Relaxed structures: Pnma Sb2S3(100) on Pnma Bi2S3(100)

1 cell of Sb2S3(100) on 1 of Bi2S3(100), with [010] along [010]; the film is strained by +3.8% and −1.1% in the plane and −1.1% along its normal. The learned potential PET-MAD placed the film on the substrate, for up to three pairs of terminations. DFT then relaxed up to 6 Å on each side of the interface, with the rest of the substrate held and the rest of the film rigid, and the same atoms of each slab alone.

The strained slab of Pnma Sb2S3(100) alone (24 S and 16 Sb atoms), relaxed in r2SCAN+rVV10:
40
Lattice="3.9862 0 0 0 11.1017 0 0 0 35.84" pbc="T T F"
S 1.107 2.045 7.123
Sb 3.099 0.425 7.79
S 3.099 4.838 7.943
S 1.103 9.683 8.886
Sb 1.104 3.731 9.084
Sb 3.1 7.483 9.712
S 3.1 1.292 10.061
S 1.107 6.216 10.753
Sb 1.084 10.673 11.129
S 3.098 8.934 11.757
S 1.114 3.427 12.782
Sb 3.109 5.121 13.408
S 3.111 0.704 13.718
S 1.114 6.873 14.502
Sb 1.117 1.913 14.801
Sb 3.103 9.14 15.363
S 3.108 4.149 15.669
S 1.11 10.326 16.459
Sb 1.117 5.911 16.772
S 3.107 7.607 17.378
S 1.109 2.066 18.447
Sb 3.095 0.37 19.072
S 3.102 4.793 19.375
S 1.106 9.714 20.161
Sb 1.109 3.59 20.46
Sb 3.103 7.456 21.042
S 3.101 1.342 21.337
S 1.111 6.265 22.13
Sb 1.107 10.677 22.427
S 3.103 8.983 23.057
S 1.106 3.379 24.079
Sb 3.095 5.109 24.727
S 3.101 0.657 25.102
S 1.113 6.818 25.783
Sb 1.109 1.95 26.132
Sb 3.103 9.314 26.755
S 3.103 4.087 26.959
S 1.11 10.373 27.929
Sb 1.111 5.971 28.061
S 3.103 7.575 28.709
